Relaxed structures from a DFT study of In on Ge's site in free-standing monolayer GeSe (puckered)

They can include metastable forms and reference structures, such as a clean host or a free molecule. Learned potentials proposed many of the starting structures, and made any amorphous part.

A slab (Ge49InSe50, charge +1), relaxed in HSE06:
100
Lattice="18.9911 0 0 0 23.0254 0 0 0 19" pbc="T T F"
Se 1.899 3.019 7.797
Ge 3.898 4.66 8.101
Ge 18.891 4.66 8.101
Se 5.74 2.866 8.33
Se 17.049 2.866 8.33
Ge 7.651 4.598 8.293
Ge 11.395 4.597 8.335
Ge 15.139 4.598 8.293
Ge -0.002 9.2 8.435
Ge 3.8 9.2 8.435
Ge 7.6 22.95 8.401
Ge 11.395 22.925 8.408
Ge 15.19 22.95 8.401
Ge 3.809 22.993 8.437
Ge 18.981 22.994 8.437
Se 9.516 2.854 8.469
Se 13.273 2.854 8.469
Se 5.68 7.438 8.504
Se 17.109 7.439 8.504
Se 1.899 7.457 8.466
Se 9.494 7.518 8.493
Se 13.295 7.518 8.493
Ge 7.578 9.216 8.502
Ge 15.211 9.216 8.502
Ge 11.395 9.264 8.495
Ge 11.395 13.723 8.624
Ge 3.803 13.794 8.593
Ge 7.602 13.768 8.603
Ge 15.187 13.768 8.603
Ge 18.987 13.794 8.593
Ge 0.001 18.338 8.564
Ge 3.797 18.338 8.564
Ge 7.594 18.351 8.583
Ge 11.395 18.367 8.587
Ge 15.196 18.351 8.583
Se 9.484 21.209 8.603
Se 13.306 21.209 8.603
Se 5.666 21.261 8.64
Se 17.124 21.261 8.64
Se 9.482 11.996 8.713
Se 13.307 11.996 8.713
Se 1.899 12.064 8.661
Se 5.701 12.052 8.684
Se 17.089 12.052 8.684
Se 1.899 16.612 8.725
Se 5.698 16.617 8.731
Se 9.497 16.635 8.746
Se 13.292 16.634 8.746
Se 17.091 16.617 8.731
Se 1.899 21.29 8.652
In 1.9 2.491 10.329
Se 0.119 4.917 10.632
Se 3.678 4.916 10.633
Se 7.595 0.612 10.826
Se 11.395 0.557 10.845
Se 15.195 0.612 10.826
Ge 5.783 2.423 10.826
Ge 17.007 2.423 10.827
Se 7.604 5.149 10.775
Se 15.185 5.149 10.775
Se 11.395 5.187 10.794
Se 3.821 0.771 10.883
Se 18.97 0.772 10.883
Ge 9.519 2.306 10.938
Ge 13.271 2.306 10.938
Ge 1.899 6.743 10.872
Ge 5.674 6.766 10.912
Ge 17.116 6.766 10.912
Ge 9.505 6.913 10.934
Ge 13.285 6.913 10.934
Se 0.013 9.681 10.911
Se 3.785 9.681 10.91
Se 7.555 9.637 10.991
Se 15.234 9.637 10.991
Se 11.395 9.66 10.996
Se 0.01 18.977 11.01
Se 3.789 18.977 11.01
Se 7.579 18.995 11.026
Se 11.395 19.006 11.027
Se 15.211 18.995 11.026
Ge 1.899 11.42 11.096
Ge 5.671 11.405 11.123
Ge 17.118 11.405 11.122
Se 0.001 14.313 11.062
Se 3.798 14.313 11.062
Se 7.598 14.313 11.066
Se 11.395 14.297 11.078
Se 15.191 14.312 11.066
Ge 1.899 20.709 11.117
Ge 5.681 20.711 11.114
Ge 9.488 20.732 11.085
Ge 13.302 20.732 11.085
Ge 17.108 20.711 11.114
Ge 9.472 11.374 11.158
Ge 13.318 11.375 11.158
Ge 1.899 16.046 11.189
Ge 5.697 16.045 11.192
Ge 9.498 16.04 11.203
Ge 13.291 16.04 11.203
Ge 17.093 16.045 11.192

A slab (Ge49InSe50, net moment 1 μB), relaxed in HSE06:
100
Lattice="18.9911 0 0 0 23.0254 0 0 0 19" pbc="T T F"
Se 1.899 2.939 8.094
Ge 3.842 4.601 8.138
Ge 18.947 4.601 8.138
Ge 7.598 4.57 8.209
Ge 11.395 4.597 8.208
Ge 15.192 4.57 8.209
Ge 0.004 9.192 8.237
Ge 3.794 9.192 8.236
Ge 7.591 9.218 8.249
Ge 11.395 9.224 8.234
Ge 15.199 9.218 8.249
Ge 7.61 22.976 8.241
Ge 11.395 22.965 8.229
Ge 15.179 22.976 8.241
Se 5.711 2.831 8.341
Se 17.078 2.831 8.341
Se 9.507 2.859 8.338
Se 13.283 2.859 8.338
Se 1.899 7.448 8.341
Se 5.698 7.474 8.343
Se 9.493 7.494 8.331
Se 13.296 7.494 8.331
Se 17.091 7.474 8.343
Ge 0.004 13.812 8.279
Ge 3.794 13.812 8.279
Ge 7.588 13.806 8.27
Ge 11.395 13.804 8.275
Ge 15.201 13.806 8.27
Ge 0.005 18.425 8.308
Ge 3.793 18.425 8.308
Ge 7.592 18.4 8.283
Ge 11.395 18.381 8.265
Ge 15.198 18.4 8.284
Ge 3.818 0.017 8.366
Ge 18.972 0.017 8.366
Se 1.899 12.08 8.382
Se 5.689 12.076 8.38
Se 9.489 12.074 8.375
Se 13.3 12.074 8.375
Se 17.101 12.076 8.38
Se 1.899 16.69 8.42
Se 5.683 16.682 8.406
Se 9.488 16.656 8.381
Se 13.302 16.656 8.381
Se 17.106 16.682 8.406
Se 9.501 21.235 8.369
Se 13.289 21.235 8.369
Se 5.696 21.27 8.399
Se 17.093 21.27 8.399
Se 1.899 21.324 8.467
Se 0.016 5.1 10.625
Se 3.782 5.1 10.625
Se 7.646 0.549 10.689
Se 11.395 0.545 10.678
Se 15.143 0.549 10.689
In 1.9 2.391 10.736
Se 7.604 5.173 10.662
Se 11.395 5.187 10.66
Se 15.185 5.173 10.662
Se 0.005 9.751 10.695
Se 3.793 9.751 10.695
Se 7.59 9.757 10.712
Se 11.395 9.765 10.699
Se 15.199 9.757 10.712
Se 0.003 14.368 10.739
Se 3.796 14.368 10.739
Se 7.591 14.363 10.727
Se 11.395 14.362 10.731
Se 15.198 14.363 10.728
Se 11.395 18.944 10.721
Se 7.603 18.962 10.737
Se 15.187 18.962 10.738
Se 3.911 0.552 10.834
Se 18.879 0.552 10.834
Ge 5.774 2.293 10.816
Ge 9.521 2.285 10.795
Ge 13.269 2.285 10.795
Ge 17.016 2.293 10.816
Ge 1.899 6.841 10.784
Ge 5.692 6.867 10.787
Ge 9.497 6.913 10.782
Ge 13.293 6.913 10.782
Ge 17.098 6.867 10.787
Ge 1.899 11.483 10.83
Ge 5.687 11.485 10.83
Ge 9.492 11.492 10.827
Ge 13.298 11.492 10.828
Ge 17.102 11.485 10.831
Ge 9.492 16.094 10.838
Ge 13.297 16.094 10.839
Se 3.802 18.992 10.765
Se 18.987 18.991 10.765
Ge 9.505 20.684 10.831
Ge 13.285 20.684 10.832
Ge 1.899 16.099 10.87
Ge 5.695 16.097 10.858
Ge 17.094 16.097 10.858
Ge 1.899 20.721 10.906
Ge 5.712 20.713 10.858
Ge 17.078 20.712 10.859

A slab (Ge49InSe50, charge -1), relaxed in HSE06:
100
Lattice="18.9911 0 0 0 23.0254 0 0 0 19" pbc="T T F"
Ge 7.593 9.181 7.843
Ge 11.395 9.165 7.83
Ge 15.197 9.181 7.843
Ge 0.011 13.804 7.821
Ge 3.787 13.804 7.821
Ge 7.579 13.806 7.801
Ge 11.395 13.817 7.797
Ge 15.211 13.805 7.801
Ge 11.395 18.333 7.782
Ge 7.595 18.396 7.828
Ge 15.195 18.396 7.828
Ge 7.535 4.514 7.948
Ge 15.254 4.514 7.948
Ge 11.395 4.569 7.912
Ge 0.007 9.166 7.855
Ge 3.792 9.166 7.855
Se 1.899 12.067 7.941
Se 5.678 12.069 7.924
Se 9.486 12.085 7.899
Se 13.304 12.085 7.899
Se 17.111 12.069 7.924
Se 9.484 16.614 7.866
Se 13.306 16.615 7.866
Se 5.671 16.697 7.931
Se 17.119 16.697 7.931
Ge 0.003 18.472 7.9
Ge 3.796 18.472 7.9
Ge 7.619 22.951 7.89
Ge 11.395 22.953 7.868
Ge 15.171 22.951 7.89
Se 9.491 2.844 8.043
Se 13.298 2.844 8.043
Ge 0.049 4.477 7.96
Ge 3.749 4.477 7.96
Se 1.899 7.436 7.998
Se 9.49 7.448 7.99
Se 13.299 7.448 7.99
Se 5.703 7.462 7.995
Se 17.087 7.461 7.996
Se 1.899 16.732 7.969
Se 5.725 21.239 7.972
Se 9.519 21.215 7.959
Se 13.27 21.215 7.959
Se 17.065 21.239 7.972
Ge 3.814 0.017 8.094
Ge 18.976 0.017 8.095
Se 1.899 21.302 8.069
Se 5.679 2.766 8.151
Se 17.11 2.766 8.151
Se 1.899 2.82 8.252
Se 11.395 14.364 10.248
Se 11.395 18.843 10.247
Se 11.395 0.495 10.328
Se 0.001 9.785 10.301
Se 3.798 9.785 10.301
Se 7.603 9.809 10.284
Se 11.395 9.81 10.264
Se 15.187 9.809 10.284
Se 0.007 14.384 10.271
Se 3.792 14.384 10.271
Se 7.582 14.37 10.252
Se 15.207 14.369 10.252
Ge 9.49 16.1 10.327
Ge 13.3 16.1 10.327
Se 7.624 18.892 10.281
Se 15.166 18.892 10.281
Se 7.683 0.443 10.359
Se 15.106 0.443 10.359
Se 3.82 5.222 10.394
Se 7.596 5.179 10.376
Se 11.395 5.172 10.354
Se 15.193 5.179 10.376
Se 18.969 5.221 10.394
Ge 1.899 11.511 10.399
Ge 5.693 11.522 10.382
Ge 9.498 11.541 10.356
Ge 13.291 11.541 10.356
Ge 17.096 11.522 10.382
Ge 1.899 16.12 10.404
Ge 5.694 16.113 10.376
Ge 17.095 16.113 10.376
Se 3.816 18.986 10.36
Se 18.974 18.986 10.36
Ge 9.518 20.59 10.403
Ge 13.272 20.59 10.403
Ge 5.727 20.713 10.429
Ge 17.062 20.713 10.429
Ge 9.512 2.216 10.482
Ge 13.277 2.216 10.482
Ge 1.899 6.921 10.473
Ge 5.71 6.93 10.465
Ge 9.492 6.897 10.452
Ge 13.298 6.897 10.451
Ge 17.08 6.93 10.465
Ge 1.899 20.723 10.496
Se 3.943 0.316 10.551
Se 18.846 0.316 10.552
Ge 5.731 2.09 10.598
Ge 17.058 2.09 10.598
In 1.9 2.378 11.218

A slab (Ge49InSe50, charge +1), relaxed in rev-vdW-DF2:
100
Lattice="19.7983 0 0 0 21.4263 0 0 0 19" pbc="T T F"
Se 1.979 2.666 7.926
Se 5.953 2.582 8.323
Se 17.805 2.582 8.325
Ge 3.989 4.367 8.261
Ge 19.769 4.368 8.261
Se 1.98 6.904 8.311
Se 5.933 6.871 8.337
Se 17.824 6.871 8.341
Ge 3.963 0.048 8.446
Ge 7.921 0.045 8.448
Ge 19.796 0.049 8.448
Se 9.902 2.578 8.387
Se 13.856 2.577 8.389
Ge 7.935 4.341 8.386
Ge 11.88 4.338 8.415
Ge 15.823 4.34 8.387
Se 9.899 6.893 8.364
Se 13.859 6.893 8.366
Ge -0.001 8.659 8.411
Ge 3.96 8.659 8.41
Se 1.98 11.175 8.405
Se 5.951 11.173 8.428
Se 17.807 11.173 8.429
Se 1.98 15.428 8.449
Se 1.98 19.712 8.436
Se 5.923 19.716 8.436
Se 9.895 19.705 8.441
Se 13.865 19.706 8.442
Se 17.836 19.717 8.439
Ge 11.88 0.034 8.466
Ge 15.839 0.046 8.451
Ge 7.926 8.639 8.468
Ge 15.832 8.639 8.47
Ge 11.879 8.651 8.468
Se 9.894 11.122 8.458
Se 13.863 11.122 8.459
Ge 3.963 12.932 8.496
Ge 7.913 12.92 8.516
Ge 15.845 12.92 8.518
Ge 19.795 12.933 8.497
Se 5.96 15.421 8.46
Se 9.914 15.43 8.49
Se 13.844 15.429 8.491
Se 17.798 15.42 8.461
Ge 3.965 17.183 8.499
Ge 7.933 17.184 8.526
Ge 11.88 17.208 8.529
Ge 15.825 17.183 8.526
Ge 19.792 17.182 8.5
Ge 11.879 12.881 8.56
In 1.982 2.327 10.567
Se 0.123 4.611 10.836
Se 3.835 4.609 10.836
Ge 1.98 6.481 10.818
Ge 5.961 6.474 10.832
Ge 17.796 6.473 10.836
Ge 5.977 2.246 10.858
Ge 9.907 2.211 10.91
Ge 13.851 2.21 10.912
Ge 17.782 2.247 10.86
Se 11.879 4.744 10.931
Se 7.908 4.752 10.913
Se 15.849 4.751 10.915
Ge 9.912 6.506 10.881
Ge 13.846 6.505 10.883
Se 0.005 9.005 10.938
Se 3.955 9.005 10.937
Ge 1.98 10.77 10.92
Ge 5.915 10.754 10.944
Ge 17.843 10.755 10.946
Se 11.879 0.447 10.984
Se 3.968 0.506 10.987
Se 7.911 0.458 10.962
Se 15.848 0.459 10.966
Se 19.793 0.509 10.99
Se 7.873 8.941 11.003
Se 15.884 8.942 11.005
Se 11.878 8.977 11.011
Ge 9.88 10.715 10.969
Ge 13.876 10.716 10.97
Se 0 13.282 11.021
Se 3.961 13.282 11.02
Se 7.925 13.279 11.039
Se 15.833 13.278 11.041
Ge 1.98 15.042 10.972
Ge 5.943 15.039 10.983
Ge 9.902 15.028 11.011
Ge 13.855 15.028 11.012
Ge 17.815 15.038 10.985
Se 0 17.574 11.016
Se 3.961 17.575 11.016
Se 7.908 17.588 11.041
Se 11.879 17.599 11.047
Se 15.849 17.588 11.042
Ge 1.98 19.336 10.961
Ge 5.939 19.341 10.96
Ge 17.82 19.339 10.963
Ge 9.899 19.352 10.967
Ge 13.86 19.352 10.968
Se 11.878 13.252 11.074

A slab (Ge49InSe50, net moment 1 μB), relaxed in rev-vdW-DF2:
100
Lattice="19.7983 0 0 0 21.4263 0 0 0 19" pbc="T T F"
Se 1.979 2.582 8.081
Se 5.933 2.537 8.245
Se 9.897 2.568 8.218
Se 13.862 2.568 8.222
Ge 0.024 4.293 8.239
Ge 3.935 4.293 8.236
Se 1.979 6.849 8.194
Se 5.942 6.86 8.177
Se 9.896 6.855 8.184
Se 13.863 6.855 8.186
Se 17.815 6.861 8.182
Ge 0 8.611 8.247
Ge 3.958 8.611 8.244
Ge 11.879 8.61 8.245
Se 9.901 11.139 8.19
Se 13.858 11.139 8.193
Se 1.979 11.152 8.197
Se 5.938 11.152 8.191
Se 17.82 11.152 8.196
Se 1.98 15.441 8.228
Se 5.937 15.43 8.215
Se 9.9 15.42 8.191
Se 13.859 15.42 8.194
Se 17.821 15.431 8.219
Se 5.941 19.707 8.212
Se 9.906 19.694 8.212
Se 13.854 19.693 8.215
Se 17.817 19.707 8.216
Ge 7.921 0.028 8.275
Ge 11.88 0.027 8.271
Ge 15.838 0.028 8.279
Se 17.824 2.537 8.25
Ge 7.9 4.307 8.264
Ge 11.88 4.327 8.26
Ge 15.858 4.308 8.269
Ge 7.918 8.616 8.252
Ge 15.84 8.616 8.256
Ge 0.001 12.912 8.274
Ge 3.957 12.912 8.271
Ge 7.919 12.905 8.259
Ge 11.88 12.905 8.281
Ge 15.839 12.906 8.262
Ge -0.002 17.202 8.303
Ge 3.961 17.202 8.301
Ge 7.913 17.192 8.288
Ge 11.88 17.178 8.266
Ge 15.846 17.193 8.292
Se 1.979 19.727 8.293
Ge 0.007 0.072 8.389
Ge 3.953 0.072 8.386
Ge 9.911 2.182 10.734
Ge 13.847 2.181 10.738
Ge 1.98 6.484 10.718
Ge 5.944 6.48 10.693
Ge 9.898 6.487 10.704
Ge 13.859 6.488 10.707
Ge 17.814 6.481 10.697
Ge 1.981 10.761 10.714
Ge 5.938 10.764 10.711
Ge 9.899 10.756 10.708
Ge 13.858 10.755 10.711
Ge 17.821 10.764 10.715
Ge 1.981 15.044 10.743
Ge 5.945 15.038 10.733
Ge 9.895 15.044 10.714
Ge 13.862 15.044 10.716
Ge 17.814 15.038 10.737
Ge 5.935 19.343 10.734
Ge 9.902 19.296 10.731
Ge 13.855 19.295 10.733
Ge 17.825 19.343 10.737
Se 7.955 0.399 10.8
Se 11.878 0.42 10.79
Se 15.803 0.398 10.805
Ge 5.979 2.142 10.771
Ge 17.78 2.14 10.776
Se 0.02 4.709 10.784
Se 3.939 4.708 10.78
Se 7.915 4.735 10.776
Se 11.878 4.732 10.773
Se 15.842 4.736 10.781
Se 3.964 9.008 10.762
Se 7.913 8.996 10.773
Se 11.878 8.999 10.766
Se 15.844 8.997 10.777
Se 19.795 9.008 10.765
Se 0.002 13.284 10.793
Se 3.959 13.283 10.791
Se 7.92 13.278 10.777
Se 11.879 13.279 10.793
Se 15.838 13.278 10.781
Se 7.932 17.544 10.801
Se 11.878 17.533 10.789
Se 15.826 17.544 10.806
Se 3.971 17.564 10.821
Se 19.789 17.564 10.823
Ge 1.981 19.317 10.799
Se 4.074 0.34 10.916
Se 19.686 0.339 10.919
In 1.981 2.285 10.898

A slab (Ge49InSe50, charge -1), relaxed in rev-vdW-DF2:
100
Lattice="19.7983 0 0 0 21.4263 0 0 0 19" pbc="T T F"
Se 5.926 11.131 7.843
Se 9.893 11.143 7.815
Se 13.864 11.141 7.814
Se 17.833 11.132 7.841
Se 9.89 15.404 7.791
Se 13.868 15.404 7.789
Se 9.89 2.564 7.935
Se 13.867 2.565 7.935
Se 1.98 6.816 7.927
Se 5.946 6.848 7.903
Se 9.895 6.83 7.892
Se 13.862 6.83 7.891
Se 17.813 6.846 7.904
Ge 0.003 8.576 7.949
Ge 3.957 8.577 7.95
Ge 7.913 8.596 7.927
Ge 11.878 8.582 7.911
Ge 15.845 8.595 7.926
Se 1.98 11.132 7.862
Ge 0.006 12.891 7.918
Ge 3.954 12.892 7.919
Ge 7.918 12.891 7.888
Ge 11.879 12.911 7.881
Ge 15.839 12.89 7.886
Se 5.916 15.442 7.853
Se 17.841 15.44 7.851
Se 1.98 15.453 7.879
Ge 11.879 17.145 7.882
Ge 7.9 17.196 7.928
Ge 15.858 17.194 7.925
Se 5.949 19.702 7.897
Se 9.912 19.691 7.874
Se 13.846 19.691 7.874
Se 17.809 19.703 7.895
Ge 7.915 0.014 7.983
Ge 11.879 0.023 7.957
Ge 15.843 0.014 7.982
Se 5.921 2.515 8.026
Se 17.837 2.516 8.025
Ge 0.076 4.238 8.048
Ge 3.887 4.238 8.049
Ge 7.874 4.286 8.012
Ge 11.879 4.315 7.983
Ge 15.883 4.288 8.012
Ge 0.003 17.218 7.98
Ge 3.956 17.219 7.982
Se 1.979 19.738 8.005
Se 1.981 2.524 8.125
Ge 0.021 0.09 8.16
Ge 3.938 0.089 8.164
Ge 9.91 10.787 10.336
Ge 13.849 10.786 10.335
Ge 9.892 15.049 10.311
Ge 13.867 15.048 10.31
Ge 9.913 2.157 10.445
Ge 13.845 2.158 10.445
Ge 5.95 6.506 10.433
Ge 9.895 6.475 10.415
Ge 13.863 6.476 10.414
Ge 17.809 6.504 10.434
Se 7.933 9.032 10.437
Se 11.879 9.025 10.415
Se 15.826 9.03 10.435
Ge 1.979 10.763 10.382
Ge 5.947 10.772 10.363
Ge 17.811 10.772 10.362
Se 0.002 13.285 10.434
Se 3.958 13.286 10.435
Se 7.914 13.278 10.403
Se 11.88 13.285 10.392
Se 15.844 13.277 10.4
Ge 1.979 15.045 10.387
Ge 5.944 15.041 10.365
Ge 17.813 15.04 10.362
Se 7.951 17.508 10.44
Se 11.88 17.486 10.408
Se 15.807 17.507 10.437
Ge 13.855 19.25 10.383
Ge 5.929 19.344 10.419
Ge 9.905 19.25 10.383
Ge 17.829 19.342 10.417
Se 7.979 0.36 10.512
Se 11.879 0.401 10.478
Se 15.78 0.362 10.511
Ge 5.971 2.068 10.544
Ge 17.787 2.071 10.542
Se 7.926 4.732 10.513
Se 11.879 4.721 10.495
Se 15.831 4.732 10.513
Ge 1.98 6.493 10.462
Se 3.964 9.016 10.461
Se 19.793 9.017 10.459
Se 19.787 17.55 10.504
Se 3.969 17.553 10.506
Ge 1.978 19.303 10.501
Se 3.991 4.779 10.552
Se 19.768 4.775 10.551
Se 4.112 0.254 10.671
Se 19.644 0.255 10.667
In 1.976 2.281 11.211
